Relaxed crystal structures

Ba3Nb4O12 (P4/mmm), relaxed in HSE06:
{"group": "P4/mmm", "cell": {"a": 8.063, "c": 4.032}, "sites": [["Ba", "1c", 0.5, 0.5, 0], ["Ba", "2f", 0, 0.5, 0], ["Nb", "4k", 0.2433, 0.2433, 0.5], ["O", "4j", 0.253, 0.253, 0], ["O", "4m", 0.256, 0, 0.5], ["O", "4o", 0.2488, 0.5, 0.5]]}
